Relaxed surfaces of NbMoAlSnMn4 (P4/mmm)

Miller indices refer to the conventional cell with roughly a = 4.4 Å, c = 6.3 Å. A slab's termination, or an adsorbate's site, needn't be the most stable one. Unless it was free, the lattice is the bulk crystal's, which may come from another functional.

A (001) slab (2 Al, 8 Mn, 2 Mo, 2 Nb and 2 Sn atoms, net moment 22.7 μB), relaxed in r2SCAN+rVV10 with the first 8 atoms held:
16
Lattice="4.3976 0 0 0 4.3976 0 0 0 25.8189" pbc="T T F"
Mn 2.199 0 10.367
Mn 0 2.199 10.367
Nb 0 0 12.062
Sn 2.199 2.199 12.062
Mn 2.199 0 13.757
Mn 0 2.199 13.757
Al 0 0 15.245
Mo 2.199 2.199 15.245
Mn 2.199 0 7.353
Mn 0 2.199 7.353
Al 0 0 8.879
Mo 2.199 2.199 8.884
Mn 2.199 0 16.743
Mn 0 2.199 16.743
Nb 0 0 18.258
Sn 2.199 2.199 18.447

A (100) slab (3 Al, 12 Mn, 3 Mo, 3 Nb and 3 Sn atoms, net moment 33.9 μB), relaxed in r2SCAN+rVV10 with the first 8 atoms held:
24
Lattice="4.3976 0 0 0 6.3668 0 0 0 25.7739" pbc="T T F"
Sn 2.199 0 11.788
Mn 0 1.695 11.788
Mo 2.199 3.183 11.788
Mn 0 4.672 11.788
Nb 0 0 13.986
Mn 2.199 1.695 13.986
Al 0 3.183 13.986
Mn 2.199 4.672 13.986
Sn 2.199 0 7.235
Mn 0 1.749 7.351
Mn 0 4.618 7.351
Mo 2.199 3.183 7.563
Nb 0 0 9.565
Mn 2.199 1.668 9.569
Al 0 3.183 9.616
Mn 2.199 4.699 9.569
Sn 2.199 0 16.137
Mn 0 1.649 16.188
Mo 2.199 3.183 16.224
Mn 0 4.718 16.188
Al 0 3.183 18.31
Nb 0 0 18.363
Mn 2.199 1.597 18.412
Mn 2.199 4.77 18.412

A (112) slab (5 Al, 20 Mn, 5 Mo, 5 Nb and 5 Sn atoms, net moment 58.7 μB), relaxed in r2SCAN+rVV10:
40
Lattice="6.2191 0 0 0 8.9002 0 0 0 23.8218" pbc="T T F"
Mn 1.498 2.271 7.29
Mn 4.721 2.271 7.29
Sn 3.11 4.605 7.339
Al 3.11 0.109 7.523
Nb 0 4.637 7.547
Mn 1.453 6.874 7.493
Mn 4.766 6.874 7.493
Mo 0 0.104 7.641
Mn 1.536 0.098 9.649
Mn 4.683 0.098 9.649
Sn 0 2.417 9.724
Nb 3.11 2.395 9.651
Mn 1.57 4.699 9.729
Mn 4.65 4.699 9.729
Al 0 6.833 9.736
Mo 3.11 6.848 9.673
Mn 1.592 6.808 11.84
Mn 4.627 6.808 11.84
Nb 0 0.209 11.911
Sn 3.11 0.209 11.911
Mo 0 4.659 11.911
Al 3.11 4.659 11.911
Mn 1.592 2.51 11.982
Mn 4.627 2.51 11.982
Al 0 2.485 14.086
Mo 3.11 2.47 14.149
Mn 1.57 4.619 14.092
Mn 4.65 4.619 14.092
Sn 0 6.901 14.097
Mn 1.536 0.32 14.173
Mn 4.683 0.32 14.173
Nb 3.11 6.923 14.171
Mo 0 0.314 16.181
Al 3.11 0.309 16.298
Mn 1.453 2.444 16.329
Mn 4.766 2.444 16.329
Nb 0 4.681 16.275
Sn 3.11 4.713 16.483
Mn 1.498 7.047 16.532
Mn 4.721 7.047 16.532

A (110) slab (4 Al, 16 Mn, 4 Mo, 4 Nb and 4 Sn atoms, net moment 45.5 μB), relaxed in r2SCAN+rVV10 with the first 16 atoms held:
32
Lattice="6.2191 0 0 0 6.3668 0 0 0 25.6634" pbc="T T F"
Sn 0 0 10.5
Nb 3.11 0 10.5
Mo 0 3.183 10.5
Al 3.11 3.183 10.5
Mn 1.555 1.695 12.054
Mn 4.664 1.695 12.054
Mn 1.555 4.672 12.054
Mn 4.664 4.672 12.054
Nb 0 0 13.609
Sn 3.11 0 13.609
Al 0 3.183 13.609
Mo 3.11 3.183 13.609
Mn 1.555 1.695 15.164
Mn 4.664 1.695 15.164
Mn 1.555 4.672 15.164
Mn 4.664 4.672 15.164
Sn 3.11 0 7.275
Nb 0 0 7.437
Al 0 3.183 7.442
Mo 3.11 3.183 7.557
Mn 1.564 1.663 8.911
Mn 4.655 1.663 8.911
Mn 1.564 4.704 8.911
Mn 4.655 4.704 8.911
Nb 3.11 0 16.729
Mo 0 3.183 16.728
Al 3.11 3.183 16.7
Sn 0 0 16.771
Mn 1.613 1.689 18.313
Mn 4.606 1.689 18.313
Mn 1.613 4.678 18.313
Mn 4.606 4.678 18.313
